Relaxed structures from a DFT study of the Σ17 (334)[1-10] symmetric tilt grain boundary in fcc Ag

They can include metastable forms and reference structures, such as a clean host or a free molecule. Learned potentials proposed many of the starting structures, and made any amorphous part.

One form of the boundary (Ag82), relaxed in r2SCAN:
82
Lattice="2.9027 0 0 0 16.9256 0 0 0 29.0916" pbc="T T T"
Ag 2.177 9.9 0.087
Ag 0.726 7.441 0.63
Ag 2.177 4.906 1.305
Ag 2.177 0.023 1.711
Ag 0.726 2.483 1.74
Ag 0.726 14.493 1.69
Ag 2.177 12.027 1.919
Ag 0.726 9.541 2.683
Ag 2.177 7.084 3.023
Ag 0.726 4.687 3.999
Ag 2.177 14.243 4.138
Ag 2.177 2.212 4.199
Ag 0.726 16.675 4.156
Ag 0.726 11.837 4.303
Ag 0.726 7.245 5.36
Ag 2.177 9.688 5.422
Ag 0.726 14.857 6.547
Ag 2.177 0.395 6.569
Ag 0.726 2.854 6.616
Ag 2.177 12.361 6.636
Ag 2.177 5.25 6.758
Ag 2.177 7.906 7.675
Ag 0.726 10.344 8.1
Ag 0.726 13.163 8.909
Ag 0.726 1.16 8.971
Ag 2.177 15.621 8.962
Ag 2.177 3.663 9.101
Ag 0.726 6.195 9.492
Ag 2.177 8.801 10.245
Ag 0.726 11.211 10.86
Ag 2.177 13.698 11.323
Ag 2.177 1.703 11.377
Ag 0.726 16.164 11.389
Ag 0.726 4.175 11.566
Ag 2.177 6.638 12.067
Ag 0.726 9.109 12.725
Ag 2.177 11.626 13.338
Ag 0.726 2.091 13.802
Ag 0.726 14.102 13.793
Ag 2.177 16.56 13.822
Ag 2.177 4.555 14.034
Ag 0.726 7.026 14.633
Ag 2.177 9.485 15.176
Ag 0.726 12.02 15.851
Ag 2.177 2.432 16.236
Ag 2.177 14.442 16.286
Ag 0.726 16.902 16.256
Ag 0.726 4.899 16.465
Ag 2.177 7.385 17.229
Ag 0.726 9.841 17.569
Ag 2.177 12.238 18.545
Ag 2.177 0.251 18.702
Ag 0.726 2.683 18.683
Ag 0.726 14.713 18.744
Ag 2.177 5.089 18.848
Ag 2.177 9.68 19.906
Ag 0.726 7.238 19.968
Ag 2.177 2.069 21.093
Ag 0.726 16.53 21.115
Ag 0.726 4.565 21.181
Ag 2.177 14.071 21.161
Ag 0.726 11.676 21.304
Ag 0.726 9.019 22.22
Ag 2.177 6.581 22.646
Ag 0.726 1.304 23.508
Ag 2.177 3.763 23.454
Ag 2.177 15.766 23.517
Ag 0.726 13.263 23.647
Ag 2.177 10.73 24.038
Ag 0.726 8.125 24.791
Ag 2.177 5.715 25.406
Ag 2.177 0.761 25.934
Ag 0.726 3.228 25.868
Ag 0.726 15.223 25.922
Ag 2.177 12.751 26.112
Ag 0.726 10.287 26.613
Ag 2.177 7.817 27.271
Ag 0.726 5.3 27.883
Ag 2.177 2.823 28.338
Ag 2.177 14.834 28.348
Ag 0.726 0.366 28.368
Ag 0.726 12.371 28.58

One form of the boundary (Ag84), relaxed in r2SCAN:
84
Lattice="2.9027 0 0 0 16.9256 0 0 0 29.4538" pbc="T T T"
Ag 0.726 12.503 0.456
Ag 0.726 7.672 0.569
Ag 2.177 10.083 0.664
Ag 2.177 0.733 1.903
Ag 0.726 3.175 1.89
Ag 2.177 5.597 1.852
Ag 0.726 15.196 1.905
Ag 2.177 12.871 2.765
Ag 0.726 10.516 3.094
Ag 2.177 8.064 3.176
Ag 0.726 5.205 4.234
Ag 2.177 2.706 4.317
Ag 0.726 0.264 4.364
Ag 2.177 14.797 4.611
Ag 2.177 11.947 5.41
Ag 0.726 9.468 5.627
Ag 2.177 7.071 5.799
Ag 2.177 4.387 6.656
Ag 0.726 1.94 6.755
Ag 2.177 16.439 6.891
Ag 0.726 13.957 6.962
Ag 0.726 11.289 7.887
Ag 2.177 8.841 8.084
Ag 0.726 6.382 8.176
Ag 0.726 3.678 9.088
Ag 2.177 1.235 9.224
Ag 0.726 15.725 9.327
Ag 2.177 13.284 9.4
Ag 2.177 10.606 10.354
Ag 2.177 5.702 10.54
Ag 0.726 8.152 10.515
Ag 2.177 2.984 11.534
Ag 0.726 0.55 11.697
Ag 0.726 12.614 11.822
Ag 2.177 15.053 11.77
Ag 0.726 9.92 12.811
Ag 0.726 5.043 12.881
Ag 2.177 7.479 12.951
Ag 0.726 2.307 14.02
Ag 2.177 11.958 14.213
Ag 0.726 14.403 14.2
Ag 2.177 16.828 14.185
Ag 2.177 4.423 15.183
Ag 2.177 9.253 15.296
Ag 0.726 6.842 15.391
Ag 2.177 1.73 16.632
Ag 0.726 11.328 16.579
Ag 2.177 13.751 16.617
Ag 0.726 16.192 16.63
Ag 0.726 4.054 17.491
Ag 2.177 6.409 17.821
Ag 0.726 8.862 17.903
Ag 2.177 11.721 18.961
Ag 0.726 14.22 19.044
Ag 2.177 16.662 19.091
Ag 0.726 2.128 19.338
Ag 0.726 4.978 20.137
Ag 2.177 7.458 20.354
Ag 0.726 9.854 20.526
Ag 0.726 12.539 21.383
Ag 2.177 14.986 21.482
Ag 0.726 0.487 21.618
Ag 2.177 2.968 21.689
Ag 2.177 5.637 22.614
Ag 0.726 8.085 22.811
Ag 2.177 10.543 22.903
Ag 2.177 13.248 23.815
Ag 0.726 15.691 23.951
Ag 2.177 1.2 24.054
Ag 0.726 3.641 24.127
Ag 0.726 6.32 25.081
Ag 2.177 8.774 25.241
Ag 0.726 11.223 25.267
Ag 0.726 13.941 26.261
Ag 2.177 16.376 26.424
Ag 0.726 1.872 26.497
Ag 2.177 4.311 26.549
Ag 2.177 7.005 27.538
Ag 2.177 11.882 27.608
Ag 0.726 9.447 27.678
Ag 2.177 14.619 28.747
Ag 0.726 0.098 28.912
Ag 2.177 2.523 28.927
Ag 0.726 4.967 28.94

One form of the boundary (Ag80), relaxed in r2SCAN:
80
Lattice="2.9027 0 0 0 16.9256 0 0 0 28.47" pbc="T T T"
Ag 0 10.711 0.228
Ag 1.451 8.28 0.631
Ag 0 5.809 1.547
Ag 1.451 3.311 1.821
Ag 0 0.808 1.88
Ag 1.451 15.278 1.88
Ag 0 12.867 1.977
Ag 0 8.274 3.009
Ag 1.451 10.71 3.066
Ag 1.451 1.494 4.244
Ag 0 15.926 4.235
Ag 0 3.945 4.264
Ag 1.451 13.391 4.303
Ag 1.451 6.323 4.451
Ag 1.451 8.968 5.36
Ag 0 11.396 5.797
Ag 0 2.274 6.628
Ag 0 14.216 6.554
Ag 1.451 16.703 6.586
Ag 1.451 4.787 6.819
Ag 0 7.315 7.245
Ag 1.451 9.887 7.968
Ag 0 12.297 8.561
Ag 1.451 14.789 8.924
Ag 0 0.351 8.956
Ag 1.451 2.84 9.027
Ag 0 5.328 9.337
Ag 1.451 7.788 9.844
Ag 0 10.27 10.512
Ag 1.451 12.758 11.052
Ag 1.451 0.797 11.337
Ag 0 15.239 11.326
Ag 0 3.286 11.439
Ag 1.451 5.774 11.881
Ag 0 8.222 12.399
Ag 1.451 10.737 13.064
Ag 0 13.161 13.575
Ag 0 1.209 13.724
Ag 1.451 15.647 13.725
Ag 1.451 3.708 13.838
Ag 0 6.214 14.463
Ag 1.451 8.646 14.866
Ag 0 11.116 15.782
Ag 1.451 1.647 16.115
Ag 1.451 13.615 16.056
Ag 0 16.118 16.115
Ag 0 4.059 16.213
Ag 0 8.652 17.244
Ag 1.451 6.215 17.301
Ag 0 1 18.47
Ag 1.451 3.534 18.538
Ag 0 12.98 18.499
Ag 1.451 15.431 18.479
Ag 1.451 10.602 18.686
Ag 1.451 7.957 19.595
Ag 0 5.53 20.032
Ag 1.451 0.222 20.821
Ag 0 2.709 20.789
Ag 0 14.652 20.863
Ag 1.451 12.139 21.054
Ag 0 9.611 21.48
Ag 1.451 7.038 22.203
Ag 0 4.629 22.796
Ag 1.451 2.137 23.159
Ag 0 16.575 23.191
Ag 1.451 14.085 23.262
Ag 0 11.597 23.572
Ag 1.451 9.137 24.079
Ag 0 6.656 24.747
Ag 1.451 4.168 25.287
Ag 0 1.687 25.562
Ag 1.451 16.129 25.572
Ag 0 13.639 25.674
Ag 1.451 11.152 26.116
Ag 0 8.704 26.634
Ag 1.451 6.189 27.299
Ag 0 3.764 27.81
Ag 1.451 1.279 27.96
Ag 0 15.716 27.959
Ag 1.451 13.218 28.073

One form of the boundary (Ag82), relaxed in r2SCAN:
82
Lattice="2.9027 0 0 0 16.9256 0 0 0 29.0492" pbc="T T T"
Ag 0 10.789 0.314
Ag 1.451 8.318 0.601
Ag 0 5.85 1.146
Ag 1.451 3.359 1.585
Ag 0 0.873 1.723
Ag 1.451 15.332 1.819
Ag 0 12.86 2.202
Ag 1.451 10.462 2.776
Ag 0 7.978 3.039
Ag 1.451 5.314 3.701
Ag 0 2.748 4.016
Ag 1.451 0.249 4.143
Ag 0 14.699 4.251
Ag 0 11.876 4.975
Ag 1.451 9.397 5.35
Ag 0 6.971 5.556
Ag 0 4.312 6.347
Ag 1.451 1.884 6.493
Ag 1.451 13.86 6.553
Ag 0 16.358 6.573
Ag 1.451 11.194 7.574
Ag 0 8.78 7.838
Ag 1.451 6.299 7.852
Ag 1.451 3.565 8.88
Ag 0 13.226 8.93
Ag 0 1.17 8.957
Ag 1.451 15.669 8.976
Ag 0 5.637 10.127
Ag 1.451 8.083 10.23
Ag 0 10.527 10.239
Ag 1.451 12.751 11.275
Ag 1.451 0.714 11.403
Ag 0 15.18 11.397
Ag 0 3.197 11.615
Ag 1.451 5.707 12.464
Ag 0 8.193 12.668
Ag 1.451 10.62 13.065
Ag 0 13.108 13.678
Ag 1.451 15.588 13.826
Ag 0 1.132 13.861
Ag 1.451 3.578 14.234
Ag 0 6.136 14.838
Ag 1.451 8.608 15.126
Ag 0 11.076 15.671
Ag 1.451 13.566 16.11
Ag 0 16.053 16.247
Ag 1.451 1.593 16.344
Ag 0 4.065 16.726
Ag 1.451 6.464 17.301
Ag 0 8.948 17.564
Ag 1.451 11.611 18.226
Ag 0 14.177 18.54
Ag 1.451 16.677 18.667
Ag 0 2.227 18.776
Ag 0 5.05 19.499
Ag 1.451 7.529 19.874
Ag 0 9.955 20.08
Ag 0 12.613 20.871
Ag 1.451 15.041 21.017
Ag 0 0.568 21.097
Ag 1.451 3.066 21.078
Ag 1.451 5.732 22.099
Ag 0 8.146 22.362
Ag 1.451 10.627 22.376
Ag 1.451 13.361 23.405
Ag 1.451 1.257 23.5
Ag 0 3.7 23.455
Ag 0 15.755 23.482
Ag 0 11.289 24.652
Ag 0 6.399 24.764
Ag 1.451 8.842 24.754
Ag 1.451 4.174 25.8
Ag 0 1.745 25.921
Ag 1.451 16.211 25.927
Ag 0 13.728 26.14
Ag 1.451 11.219 26.988
Ag 0 8.733 27.192
Ag 1.451 6.305 27.59
Ag 0 3.817 28.202
Ag 1.451 1.337 28.351
Ag 0 15.793 28.385
Ag 1.451 13.348 28.758

The cleaved cell (Ag82), relaxed in r2SCAN:
82
Lattice="2.9027 0 0 0 16.9256 0 0 0 42.0916" pbc="T T F"
Ag 0.728 7.222 6.841
Ag 2.179 9.703 7.089
Ag 2.179 12.35 7.951
Ag 0.728 14.838 8.041
Ag 2.179 0.36 8.178
Ag 0.728 2.804 8.305
Ag 2.179 5.221 8.325
Ag 2.179 7.846 9.186
Ag 0.728 10.35 9.566
Ag 0.728 13.102 10.3
Ag 2.179 15.566 10.493
Ag 0.728 1.124 10.593
Ag 2.179 3.673 10.718
Ag 0.728 6.216 11.077
Ag 2.179 8.815 11.728
Ag 0.728 11.224 12.329
Ag 2.179 13.693 12.751
Ag 0.728 16.163 12.921
Ag 2.179 1.719 12.973
Ag 0.728 4.205 13.153
Ag 2.179 6.689 13.621
Ag 0.728 9.16 14.23
Ag 2.179 11.678 14.818
Ag 0.728 14.153 15.253
Ag 0.728 2.155 15.384
Ag 2.179 16.614 15.358
Ag 2.179 4.631 15.598
Ag 0.728 7.114 16.171
Ag 2.179 9.581 16.701
Ag 0.728 12.101 17.337
Ag 0.728 0.052 17.797
Ag 2.179 2.514 17.8
Ag 2.179 14.52 17.783
Ag 0.728 4.995 18.007
Ag 2.179 7.516 18.74
Ag 0.728 9.965 19.123
Ag 2.179 12.381 20.053
Ag 2.179 0.403 20.244
Ag 0.728 2.855 20.227
Ag 0.728 14.853 20.277
Ag 2.179 5.272 20.377
Ag 0.728 7.431 21.491
Ag 2.179 9.879 21.485
Ag 2.179 2.182 22.601
Ag 0.728 4.718 22.678
Ag 2.179 14.186 22.733
Ag 0.728 16.628 22.662
Ag 0.728 11.81 22.964
Ag 0.728 9.153 23.805
Ag 2.179 6.72 24.165
Ag 2.179 3.879 24.909
Ag 0.728 1.4 25
Ag 2.179 15.845 25.112
Ag 0.728 13.353 25.325
Ag 2.179 10.825 25.689
Ag 0.728 8.241 26.374
Ag 2.179 5.818 26.882
Ag 0.728 3.309 27.269
Ag 2.179 0.819 27.411
Ag 0.728 15.263 27.562
Ag 2.179 12.78 27.839
Ag 0.728 10.316 28.285
Ag 2.179 7.824 28.872
Ag 0.728 5.322 29.329
Ag 2.179 2.808 29.663
Ag 0.728 0.319 29.833
Ag 2.179 14.763 30.024
Ag 0.728 12.284 30.368
Ag 2.179 9.811 30.835
Ag 0.728 7.331 31.357
Ag 2.179 4.813 31.76
Ag 0.728 2.306 32.067
Ag 2.179 16.744 32.252
Ag 0.728 14.262 32.482
Ag 2.179 11.761 32.85
Ag 0.728 9.273 33.419
Ag 2.179 6.8 33.83
Ag 0.728 4.306 34.2
Ag 2.179 1.819 34.489
Ag 0.728 16.276 34.681
Ag 2.179 13.839 34.948
Ag 0.728 11.414 35.25

The cleaved cell (Ag82), relaxed in r2SCAN:
82
Lattice="2.9027 0 0 0 16.9256 0 0 0 42.0916" pbc="T T F"
Ag 2.179 12.174 6.428
Ag 2.179 7.853 7.49
Ag 0.728 10.304 7.92
Ag 0.728 13.315 8.514
Ag 2.179 15.765 8.754
Ag 0.728 1.302 8.862
Ag 2.179 3.799 9.061
Ag 0.728 6.308 9.403
Ag 2.179 8.909 10.039
Ag 0.728 11.355 10.589
Ag 2.179 13.801 10.983
Ag 0.728 16.272 11.198
Ag 2.179 1.829 11.267
Ag 0.728 4.332 11.489
Ag 2.179 6.824 11.948
Ag 0.728 9.295 12.516
Ag 2.179 11.809 13.087
Ag 0.728 14.277 13.494
Ag 2.179 16.737 13.624
Ag 0.728 2.28 13.669
Ag 2.179 4.759 13.914
Ag 0.728 7.255 14.483
Ag 2.179 9.724 14.984
Ag 0.728 12.243 15.617
Ag 2.179 14.658 16.038
Ag 0.728 0.195 16.064
Ag 2.179 2.659 16.089
Ag 0.728 5.143 16.317
Ag 2.179 7.661 17.051
Ag 0.728 10.109 17.4
Ag 2.179 12.507 18.352
Ag 2.179 0.525 18.507
Ag 0.728 2.973 18.511
Ag 0.728 14.981 18.527
Ag 2.179 5.393 18.67
Ag 0.728 7.535 19.805
Ag 2.179 9.986 19.761
Ag 2.179 2.278 20.882
Ag 0.728 16.73 20.932
Ag 0.728 4.812 20.961
Ag 2.179 14.295 20.989
Ag 0.728 11.924 21.239
Ag 0.728 9.274 22.089
Ag 2.179 6.824 22.438
Ag 2.179 3.968 23.181
Ag 0.728 1.481 23.272
Ag 2.179 15.927 23.39
Ag 0.728 13.441 23.611
Ag 2.179 10.913 24.002
Ag 0.728 8.331 24.656
Ag 2.179 5.906 25.148
Ag 0.728 3.388 25.532
Ag 2.179 0.896 25.689
Ag 0.728 15.344 25.862
Ag 2.179 12.872 26.138
Ag 0.728 10.412 26.579
Ag 2.179 7.921 27.143
Ag 0.728 5.403 27.58
Ag 2.179 2.88 27.922
Ag 0.728 0.388 28.115
Ag 2.179 14.836 28.343
Ag 0.728 12.37 28.681
Ag 2.179 9.903 29.137
Ag 0.728 7.406 29.616
Ag 2.179 4.891 30.01
Ag 0.728 2.38 30.332
Ag 2.179 16.815 30.554
Ag 0.728 14.332 30.828
Ag 2.179 11.857 31.201
Ag 0.728 9.393 31.649
Ag 2.179 6.883 32.067
Ag 0.728 4.374 32.442
Ag 2.179 1.869 32.748
Ag 0.728 16.3 32.99
Ag 2.179 13.795 33.279
Ag 0.728 11.31 33.774
Ag 2.179 8.848 34.132
Ag 0.728 6.369 34.525
Ag 2.179 3.875 34.878
Ag 0.728 1.392 35.176
Ag 2.179 15.867 35.443
Ag 0.728 13.424 35.663
